Relaxed surfaces of Sb4Th3 (I-43d)

Miller indices refer to the conventional cell with roughly a = 9.4 Å. A slab's termination, or an adsorbate's site, needn't be the most stable one. Unless it was free, the lattice is the bulk crystal's, which may come from another functional.

A (100) slab (24 Sb and 18 Th atoms), relaxed in r2SCAN with the first 17 atoms held:
42
Lattice="9.4635 0 0 0 9.4635 0 0 0 29.8152" pbc="T T F"
Sb 5.481 5.481 12.542
Sb 3.982 8.714 12.542
Th 4.732 2.366 12.975
Sb 7.847 1.616 13.409
Sb 1.616 3.115 13.409
Th 1.183 0 14.158
Th 8.281 4.732 14.158
Sb 1.616 6.348 14.908
Sb 7.847 7.847 14.908
Th 4.732 7.098 15.341
Sb 3.982 0.749 15.775
Sb 5.481 3.982 15.775
Th 7.098 1.183 16.524
Th 2.366 3.549 16.524
Sb 0.749 0.749 17.273
Sb 8.714 3.982 17.273
Th 0 7.098 17.707
Sb 8.503 3.869 7.879
Th 9.363 6.711 8.489
Sb 3.073 6.433 8.623
Sb 6.435 7.808 8.64
Th 5.797 4.716 9.434
Th 3.796 9.436 9.552
Sb 3.067 3.061 10.099
Sb 6.371 1.629 10.173
Th 9.398 2.489 10.613
Sb 0.785 8.843 10.839
Sb 8.667 5.505 11.197
Th 2.381 5.904 11.707
Th 7.157 8.337 11.719
Sb 3.094 6.397 18.057
Sb 6.363 7.799 18.056
Th 5.785 4.744 19.047
Th 3.677 9.451 19.053
Sb 6.403 1.626 19.839
Th 0 2.369 19.821
Sb 3.061 3.111 19.843
Sb 8.489 5.306 20.719
Sb 0.974 8.896 20.722
Th 2.077 5.956 20.894
Th 7.385 8.245 20.888
Sb 4.73 7.106 21.609

A (100) slab (24 Sb and 18 Th atoms), relaxed in r2SCAN:
42
Lattice="9.4635 0 0 0 9.4635 0 0 0 29.8152" pbc="T T F"
Th 7.535 1.168 8.218
Sb 8.317 4.087 8.345
Sb 0.939 0.504 8.479
Th 0.024 6.946 9.253
Sb 6.387 7.879 9.252
Sb 3.067 6.355 9.396
Th 5.771 4.806 10.186
Th 3.584 9.433 10.227
Sb 3.108 3.108 10.859
Sb 6.31 1.69 10.969
Th 0.055 2.378 11.304
Sb 8.647 5.418 11.834
Sb 0.745 8.722 11.832
Th 2.339 5.885 12.511
Th 7.107 8.289 12.517
Sb 5.478 5.492 13.282
Sb 3.978 8.716 13.277
Th 4.709 2.37 13.739
Sb 7.843 1.622 14.136
Sb 1.608 3.116 14.153
Th 1.178 0 14.908
Th 8.272 4.732 14.908
Sb 1.608 6.348 15.662
Sb 7.843 7.842 15.679
Th 4.709 7.094 16.076
Sb 3.978 0.747 16.538
Sb 5.478 3.972 16.533
Th 7.107 1.174 17.298
Th 2.339 3.578 17.304
Sb 0.745 0.742 17.983
Sb 8.647 4.045 17.981
Th 0.055 7.086 18.511
Sb 6.31 7.773 18.846
Sb 3.108 6.356 18.956
Th 3.584 0.031 19.588
Th 5.771 4.657 19.629
Sb 3.067 3.109 20.42
Sb 6.387 1.584 20.563
Th 0.024 2.517 20.562
Sb 0.939 8.959 21.336
Sb 8.317 5.377 21.47
Th 7.535 8.295 21.598

A (100) slab (24 Sb and 18 Th atoms), relaxed in r2SCAN with the first 17 atoms held:
42
Lattice="9.4635 0 0 0 9.4635 0 0 0 29.3817" pbc="T T F"
Sb 0.749 0.749 12.108
Sb 8.714 3.982 12.108
Th 0 7.098 12.542
Sb 3.115 6.348 12.975
Sb 6.348 7.847 12.975
Th 3.549 0 13.725
Th 5.915 4.732 13.725
Sb 6.348 1.616 14.474
Sb 3.115 3.115 14.474
Th 0 2.366 14.908
Sb 8.714 5.481 15.341
Sb 0.749 8.714 15.341
Th 2.366 5.915 16.091
Th 7.098 8.281 16.091
Sb 5.481 5.481 16.84
Sb 3.982 8.714 16.84
Th 4.732 2.366 17.273
Sb 7.744 1.71 8.116
Sb 1.72 3.021 8.116
Th 4.732 2.366 8.197
Th 0.87 0.059 9.117
Th 8.594 4.673 9.117
Sb 1.735 6.448 9.607
Sb 7.728 7.748 9.607
Th 4.732 7.098 10.389
Sb 3.896 0.649 10.526
Sb 5.568 4.083 10.526
Th 7.071 1.138 11.262
Th 2.392 3.594 11.262
Sb 7.868 1.686 17.653
Sb 1.595 3.046 17.653
Th 8.324 4.813 18.577
Th 1.139 9.382 18.577
Sb 1.699 6.301 19.328
Sb 7.764 7.895 19.328
Th 4.732 7.098 19.403
Sb 3.971 0.625 20.15
Sb 5.492 4.106 20.15
Th 7.041 1.363 20.581
Th 2.423 3.369 20.581
Sb 0.543 1.06 21.668
Sb 8.921 3.672 21.668

A (310) slab (32 Sb and 24 Th atoms), relaxed in r2SCAN with the first 25 atoms held:
56
Lattice="9.4635 0 0 -4.7317 14.9631 0 0 0 27.3163" pbc="T T F"
Th -2.366 7.856 11.925
Th 0 11.596 11.925
Sb 0.749 2.045 12.025
Sb 3.982 7.008 12.099
Sb 1.616 14.489 12.099
Th 1.183 5.237 12.299
Sb 3.982 3.467 12.499
Sb -3.115 10.948 12.499
Sb 0.749 8.429 12.573
Th 7.098 2.619 12.673
Th 4.732 13.841 12.673
Sb -1.616 14.015 13.521
Th 3.549 9.726 13.795
Sb -1.616 5.437 14.069
Th 2.366 1.87 14.917
Th 4.732 5.611 14.917
Sb 0.749 11.023 15.017
Sb 8.714 1.022 15.092
Sb 6.348 8.504 15.092
Th 1.183 14.215 15.292
Sb 1.616 4.963 15.491
Sb 3.982 12.444 15.491
Sb 5.481 2.444 15.566
Th 0 7.856 15.666
Th -2.366 11.596 15.666
Sb 2.961 2.643 8.104
Th -1.214 6.878 8.325
Sb 5.373 8.024 8.759
Sb 1.542 5.559 8.927
Sb -0.665 12.943 8.989
Th 0.034 2.678 9.149
Th 2.263 13.909 9.227
Sb 6.324 1.989 9.321
Th -3.328 11.212 9.448
Sb -4.108 14.365 9.407
Sb -0.593 9.554 9.479
Th 4.623 4.799 9.688
Th 2.374 8.429 9.866
Th 3.49 0.732 10.6
Sb 7.729 4.983 10.59
Sb 3.142 11.337 10.886
Sb 3.138 8.123 16.707
Th 8.206 3.705 16.962
Sb -1.571 14.366 17.023
Th 2.296 11.017 17.726
Th 4.859 14.522 17.831
Sb -0.689 10.029 18.074
Sb 5.368 5.051 18.178
Th 6.166 8.337 18.168
Sb 1.552 2.515 18.251
Th 4.664 1.791 18.426
Th 2.253 5.553 18.365
Sb -0.678 6.478 18.542
Sb 5.341 11.38 18.626
Sb 1.618 14.064 18.609
Sb 7.675 1.491 19.487

A (211) slab (24 Sb and 18 Th atoms), relaxed in r2SCAN with the first 18 atoms held:
42
Lattice="8.1956 0 0 0 13.3834 0 0 0 27.1143" pbc="T T F"
Sb 3.665 0 11.577
Sb 7.763 6.692 11.577
Sb 5.031 8.978 11.673
Sb 0.933 11.097 11.673
Sb 2.664 3.346 12.285
Sb 6.762 3.346 12.285
Th 0.683 0.836 12.768
Th 4.781 5.855 12.768
Sb 2.299 7.752 13.605
Sb 6.397 12.324 13.605
Th 7.513 9.201 13.734
Th 3.415 10.874 13.734
Th 4.781 1.673 14.217
Th 0.683 5.019 14.217
Sb 2.299 0 15.441
Sb 6.397 6.692 15.441
Sb 7.763 2.286 15.537
Sb 3.665 4.406 15.537
Sb 2.543 1.96 7.909
Sb 6.64 4.732 7.909
Sb 8.147 9.907 8.439
Sb 4.049 10.168 8.439
Th 6.078 7.599 8.974
Th 1.98 12.476 8.974
Sb 7.618 0.952 9.735
Th 4.837 2.779 9.734
Th 0.739 3.913 9.734
Sb 3.52 5.74 9.735
Th 2.113 8.447 10.364
Th 6.211 11.628 10.364
Sb 1.192 9.946 16.513
Sb 5.29 10.129 16.513
Th 3.367 7.396 16.641
Th 7.464 12.679 16.641
Th 2.05 2.489 17.508
Th 6.148 4.203 17.508
Sb 4.988 1.162 17.8
Sb 0.891 5.53 17.8
Th 7.237 8.079 17.976
Th 3.139 11.996 17.976
Sb 0.852 0.199 19.248
Sb 4.95 6.493 19.248

A (321) slab (40 Sb and 30 Th atoms), relaxed in r2SCAN with the first 31 atoms held:
70
Lattice="8.1956 0 0 -2.7319 20.4435 0 0 0 29.8684" pbc="T T F"
Th 0.683 15.15 12.321
Sb 5.031 6.376 12.468
Sb 3.665 16.598 12.468
Sb 0.933 8.458 12.868
Th 4.781 3.103 12.953
Sb 3.665 10.721 13.206
Th 2.049 19.166 13.585
Sb 2.299 4.807 14.133
Th 0.683 2.008 14.217
Th -0.683 6.206 14.534
Th 0.683 11.317 14.534
Sb -1.434 13.872 14.534
Sb 2.664 13.872 14.534
Sb -0.433 17.292 14.471
Th 3.415 7.849 14.85
Sb 6.397 9.297 14.997
Sb 5.031 19.518 14.997
Sb 3.665 1.156 15.398
Th 4.781 16.245 15.482
Sb 6.397 3.419 15.735
Th 4.781 11.865 16.114
Th 0.683 15.15 16.747
Sb 2.299 17.949 16.662
Sb 2.299 9.99 17
Th 3.415 4.016 17.063
Sb 1.298 6.571 17.063
Sb 5.396 6.571 17.063
Th -0.683 19.348 17.063
Th 6.147 0.548 17.379
Sb 0.933 1.995 17.526
Sb -0.433 12.217 17.526
Sb 6.541 2.891 8.026
Sb 4.926 19.413 9.003
Sb -0.043 7.927 9.443
Th 3.64 16.541 9.442
Th 6.027 5.604 9.545
Sb 4.038 8.237 9.498
Th 4.928 0.571 9.62
Th 0.547 1.946 9.884
Sb 3.454 3.504 9.856
Sb 2.539 13.566 9.87
Sb -1.735 15.692 10.326
Th 1.947 10.35 10.472
Sb 1.059 18.069 10.557
Th 2.13 6.126 11.063
Sb -0.544 12.051 11.557
Th 6.22 9.242 11.696
Sb -0.435 4.212 11.885
Th -1.98 18.584 11.862
Sb 2.689 0.73 12.016
Sb 6.778 0.718 12.111
Th 4.788 13.572 12.057
Sb 3.683 14.259 17.91
Th -0.721 9.094 18.016
Sb -1.821 16.518 18.13
Th 7.504 4.523 18.489
Th 3.089 7.834 19.23
Sb 5.168 2.764 19.516
Sb 4.97 10.6 19.468
Th 2.081 11.958 19.497
Th 3.44 17.053 19.558
Th 6.16 13.703 19.817
Sb 1.332 19.536 19.788
Sb 5.41 19.76 19.779
Th 2.334 1.688 20.215
Sb 2.051 4.801 20.173
Sb 0.915 14.958 20.26
Sb 0.869 9.378 20.721
Th -0.889 17.512 20.846
Sb 5.047 15.688 21.907

A (611) slab (56 Sb and 42 Th atoms), relaxed in r2SCAN with the first 42 atoms held:
98
Lattice="13.3834 0 0 0 20.6252 0 0 0 25.6368" pbc="T T F"
Sb 1.06 4.514 10.919
Th 11.71 6.242 10.88
Sb 12.324 14.827 10.919
Th 1.673 16.554 10.88
Th 12.547 1.9 11.072
Sb 0 9.001 11.085
Th 0.836 12.212 11.072
Sb 0 19.314 11.085
Sb 3.346 10.195 11.367
Sb 10.038 20.507 11.367
Th 4.182 3.528 11.456
Th 9.201 13.841 11.456
Sb 8.978 7.771 11.686
Sb 4.406 18.083 11.686
Th 8.365 2.442 12.416
Th 5.019 12.755 12.416
Sb 5.632 0.715 12.454
Sb 7.752 11.027 12.454
Sb 6.692 5.202 12.621
Th 5.855 8.413 12.607
Sb 6.692 15.514 12.621
Th 7.528 18.725 12.607
Sb 3.346 6.395 12.902
Sb 10.038 16.708 12.902
Th 10.874 10.041 12.991
Th 2.509 20.354 12.991
Sb 11.097 3.971 13.221
Sb 2.286 14.284 13.221
Sb 12.324 7.228 13.989
Th 1.673 8.956 13.951
Sb 1.06 17.54 13.989
Th 11.71 19.268 13.951
Th 0.836 4.614 14.143
Th 12.547 14.926 14.143
Sb 0 1.402 14.156
Sb 0 11.715 14.156
Sb 3.346 2.596 14.437
Sb 10.038 12.908 14.437
Th 9.201 6.242 14.526
Th 4.182 16.554 14.526
Sb 8.978 0.172 14.756
Sb 4.406 10.485 14.756
Sb 12.434 1.449 7.761
Sb 0.949 11.761 7.761
Sb 0.275 6.492 7.855
Sb 13.109 16.804 7.855
Th 1.518 3.672 8.087
Th 11.865 13.985 8.087
Sb 9.814 7.525 8.246
Th 12.4 9.258 8.223
Sb 3.57 17.838 8.246
Th 0.984 19.57 8.223
Sb 4.322 4.964 8.527
Sb 9.061 15.277 8.527
Th 9.345 1.014 8.629
Th 4.038 11.326 8.629
Sb 5.549 8.424 9.175
Sb 7.834 18.737 9.175
Sb 6.689 2.458 9.435
Sb 6.694 12.77 9.435
Th 7.434 5.68 9.526
Th 5.949 15.992 9.526
Th 8.246 9.957 9.566
Th 5.137 20.269 9.566
Sb 10.07 3.766 9.805
Sb 3.313 14.079 9.805
Th 2.606 7.295 9.939
Th 10.777 17.608 9.939
Sb 2.413 1.242 9.984
Sb 10.97 11.555 9.984
Th 5.083 5.035 15.447
Th 8.301 15.348 15.447
Sb 7.828 3.418 15.588
Sb 5.555 13.731 15.588
Th 5.801 0.804 15.672
Th 7.582 11.116 15.672
Sb 6.656 7.832 15.905
Sb 6.727 18.144 15.905
Th 10.865 2.474 15.981
Th 2.519 12.787 15.981
Sb 10.142 9.156 16.111
Sb 3.242 19.468 16.111
Sb 2.326 6.515 16.282
Sb 11.058 16.828 16.282
Th 1.675 1.509 16.834
Th 11.708 11.822 16.834
Th 12.73 7.387 16.993
Th 0.654 17.699 16.993
Th 3.944 8.8 17.198
Th 9.44 19.113 17.198
Sb 13.279 4.233 17.34
Sb 0.104 14.545 17.34
Sb 1.109 10.126 17.389
Sb 12.275 20.438 17.389
Sb 10.557 5.155 17.595
Sb 2.826 15.468 17.595
Sb 4.418 2.795 17.697
Sb 8.966 13.107 17.697

A (411) slab (40 Sb and 30 Th atoms), relaxed in r2SCAN with the first 28 atoms held:
70
Lattice="13.3834 0 0 -6.6917 14.1952 0 0 0 27.4239" pbc="T T F"
Th -2.509 8.675 11.584
Sb 6.692 14.156 11.807
Th 0.836 3.154 12.141
Sb 3.346 1.117 12.216
Sb -1.06 5.77 12.271
Sb 2.286 12.868 12.271
Th 1.673 7.492 12.42
Th 9.201 4.732 12.699
Sb 0 10.213 12.922
Sb -3.346 11.369 13.331
Th -0.836 13.407 13.257
Sb 7.752 1.827 13.386
Sb 4.406 8.925 13.386
Th 5.019 3.549 13.535
Th 10.874 0.789 13.814
Sb 6.692 6.27 14.038
Sb -3.346 7.426 14.446
Th 7.528 9.463 14.372
Sb 2.286 4.982 14.502
Sb 5.632 12.079 14.502
Th -5.019 13.801 14.651
Th 2.509 11.041 14.929
Sb 0 2.327 15.153
Th -0.836 5.52 15.487
Sb 4.406 1.038 15.617
Sb 10.038 3.483 15.562
Sb 1.06 8.136 15.617
Th -1.673 9.858 15.766
Sb 2.059 0.11 7.974
Sb 0.924 3.565 8.706
Th 2.253 6.381 8.728
Sb 3.493 13.027 8.842
Sb -1.846 10.897 8.947
Th 12.615 0.812 8.988
Th 3.844 2.265 9.447
Th -1.706 5.193 9.385
Sb -0.195 7.971 9.446
Sb 3.618 8.918 9.784
Sb -1.028 13.589 9.903
Sb 8.985 6.504 9.977
Th 1.099 10.96 9.963
Th 8.296 1.022 10.367
Sb 6.617 3.787 10.509
Th -4.092 12.585 10.501
Sb 7.713 9.792 11.017
Sb 10.988 2.606 11.054
Sb 3.433 5.028 11.136
Th 6.022 7.053 11.053
Th 5.004 11.389 11.343
Sb 0.011 12.567 16.133
Th 4.148 7.129 16.219
Th 7.414 1.579 16.595
Th 8.368 6.097 16.706
Sb -4.404 11.206 16.704
Sb 5.681 4.28 16.854
Sb 3.472 13.875 16.899
Th 2.596 3.17 17.102
Sb 6.697 8.635 17.41
Th 5.993 11.726 17.524
Th 11.997 2.117 17.764
Sb -2.354 7.308 17.83
Sb 3.277 9.895 17.965
Sb 1.139 0.278 18.13
Th -2.475 13.238 18.128
Sb 0.11 4.752 18.592
Th 0.595 7.916 18.619
Th 1.475 12.334 18.831
Sb 2.854 5.639 19.006
Sb -1.06 10.566 19.071
Sb 6.53 0.68 19.468
